Relaxed surfaces of MnSiAl2 (P42/mnm)

Miller indices refer to the conventional cell with roughly a = 6.1 Å, c = 6.5 Å. A slab's termination, or an adsorbate's site, needn't be the most stable one. Unless it was free, the lattice is the bulk crystal's, which may come from another functional.

A (112) slab (64 Al, 32 Mn and 32 Si atoms), relaxed in r2SCAN:
128
Lattice="8.3639 0 0 0 21.7051 0 0 0 24.9393" pbc="T T F"
Mn 3.147 20.701 7.275
Mn 5.217 20.701 7.275
Al 4.182 1.25 7.441
Al 0 18.083 7.836
Mn 4.182 14.506 7.884
Al 0 7.26 7.998
Al 4.182 12.165 8.047
Si 2.032 13.802 7.989
Si 6.332 13.802 7.989
Mn 4.182 3.572 8.106
Si 2.058 2.856 8.249
Si 6.306 2.856 8.249
Si 2.248 19.02 8.392
Si 6.116 19.02 8.392
Al 1.521 11.284 8.515
Al 6.843 11.284 8.515
Al 2.817 16.311 8.475
Al 5.547 16.311 8.475
Al 1.437 0.229 8.567
Al 6.927 0.229 8.567
Al 2.813 5.374 8.696
Al 5.55 5.374 8.696
Si 2.256 8.109 8.691
Si 6.108 8.109 8.691
Mn 0 13.179 8.692
Mn 0 2.245 8.884
Al 4.182 9.749 9.022
Al 0 15.502 9.211
Al 0 4.569 9.377
Al 4.182 20.827 9.379
Mn 1.353 17.513 9.803
Mn 7.011 17.513 9.803
Mn 1.319 6.573 10.015
Mn 7.044 6.573 10.015
Al 0 19.591 10.191
Al 4.182 14.353 10.261
Al 0 8.667 10.371
Al 4.182 3.422 10.463
Mn 0 11.029 10.468
Mn 0 0.198 10.66
Al 1.367 13.15 10.781
Al 6.996 13.15 10.781
Si 2.117 10.446 10.929
Si 6.247 10.446 10.929
Al 1.382 2.264 10.97
Al 6.982 2.264 10.97
Si 2.04 15.869 11.095
Si 6.324 15.869 11.095
Al 2.813 18.691 11.243
Al 5.551 18.691 11.243
Si 2.087 21.328 11.151
Si 6.277 21.328 11.151
Si 2.038 4.955 11.309
Si 6.326 4.955 11.309
Al 2.822 7.757 11.401
Al 5.541 7.757 11.401
Mn 4.182 9.845 11.481
Mn 4.182 20.747 11.645
Al 0 17.449 11.91
Al 4.182 12.211 11.969
Al 0 6.524 12.12
Al 4.182 1.343 12.198
Mn 2.801 14.259 12.355
Mn 5.563 14.259 12.355
Mn 2.801 3.367 12.585
Mn 5.563 3.367 12.585
Al 4.182 16.284 12.742
Al 0 11.103 12.819
Al 0 0.178 13.029
Al 4.182 5.416 12.97
Mn 4.182 18.585 13.294
Mn 4.182 7.782 13.459
Al 2.822 9.87 13.538
Al 5.541 9.87 13.538
Si 2.038 12.671 13.63
Si 6.326 12.671 13.63
Al 2.813 20.641 13.696
Al 5.551 20.641 13.696
Si 2.04 1.757 13.845
Si 6.324 1.757 13.845
Si 2.087 18.004 13.788
Si 6.277 18.004 13.788
Si 2.117 7.181 14.01
Si 6.247 7.181 14.01
Al 1.382 15.363 13.97
Al 6.982 15.363 13.97
Al 1.367 4.477 14.158
Al 6.996 4.477 14.158
Mn 0 17.428 14.28
Mn 0 6.598 14.471
Al 4.182 14.205 14.476
Al 0 8.96 14.569
Al 4.182 3.274 14.678
Al 0 19.741 14.748
Mn 1.319 11.053 14.925
Mn 7.044 11.053 14.925
Mn 1.353 0.113 15.137
Mn 7.011 0.113 15.137
Al 0 13.058 15.562
Al 4.182 18.505 15.56
Al 0 2.125 15.728
Al 4.182 7.878 15.917
Mn 0 15.381 16.055
Mn 0 4.448 16.247
Si 2.256 9.518 16.248
Si 6.108 9.518 16.248
Al 2.813 12.252 16.243
Al 5.55 12.252 16.243
Al 1.521 6.343 16.424
Al 6.843 6.343 16.424
Al 1.437 17.397 16.373
Al 6.927 17.397 16.373
Al 2.817 1.316 16.465
Al 5.547 1.316 16.465
Si 2.248 20.312 16.547
Si 6.116 20.312 16.547
Si 2.058 14.77 16.69
Si 6.306 14.77 16.69
Mn 4.182 14.054 16.833
Al 4.182 5.462 16.893
Al 0 10.366 16.941
Si 2.032 3.825 16.95
Si 6.332 3.825 16.95
Mn 4.182 3.12 17.055
Al 0 21.249 17.103
Al 4.182 16.377 17.498
Mn 3.147 18.63 17.664
Mn 5.217 18.63 17.664

A (001) slab (32 Al, 16 Mn and 16 Si atoms), relaxed in r2SCAN with the first 24 atoms held:
64
Lattice="5.9142 0 0 0 11.8283 0 0 0 28.1109" pbc="T T F"
Si 2.957 0 12.462
Mn 0.967 0.967 12.462
Si 0 2.957 12.462
Mn 4.948 4.948 12.462
Si 2.957 5.914 12.462
Mn 0.967 6.881 12.462
Si 0 8.871 12.462
Mn 4.948 10.862 12.462
Al 4.957 0.957 14.055
Al 0.957 4.957 14.055
Al 4.957 6.872 14.055
Al 0.957 10.871 14.055
Al 2 2 14.327
Al 3.914 3.914 14.327
Al 2 7.914 14.327
Al 3.914 9.829 14.327
Si 2.957 0 15.92
Mn 3.924 1.99 15.92
Si 0 2.957 15.92
Mn 1.99 3.924 15.92
Si 2.957 5.914 15.92
Mn 3.924 7.905 15.92
Si 0 8.871 15.92
Mn 1.99 9.838 15.92
Al 1.986 1.986 7.585
Al 3.928 3.928 7.585
Al 1.986 7.901 7.585
Al 3.928 9.842 7.585
Al 5.913 0.001 8.192
Al 0.001 5.913 8.192
Si 2.958 0 8.796
Si 0 2.957 8.796
Si 2.956 5.914 8.796
Si 0 8.871 8.796
Mn 3.984 1.931 8.984
Mn 1.93 3.983 8.984
Mn 3.984 7.845 8.983
Mn 1.931 9.898 8.983
Al 2.008 2.008 10.569
Al 3.906 3.906 10.569
Al 2.008 7.922 10.569
Al 3.906 9.82 10.569
Al 4.955 0.96 10.894
Al 0.959 4.954 10.894
Al 4.955 6.873 10.893
Al 0.959 10.869 10.893
Al 1.989 1.967 17.544
Al 3.925 3.947 17.544
Al 1.976 7.904 17.553
Al 3.938 9.838 17.553
Al 4.948 0.95 17.723
Al 0.966 4.964 17.723
Al 4.91 6.958 17.775
Al 1.004 10.784 17.775
Mn 0.81 6.758 19.335
Mn 5.104 10.984 19.335
Mn 0.849 0.806 19.364
Mn 5.066 5.108 19.364
Si 3.002 6.055 19.496
Si 0 8.871 19.501
Si 2.912 11.688 19.496
Si 0 2.957 19.564
Al 4.698 1.099 20.736
Al 1.216 4.815 20.736
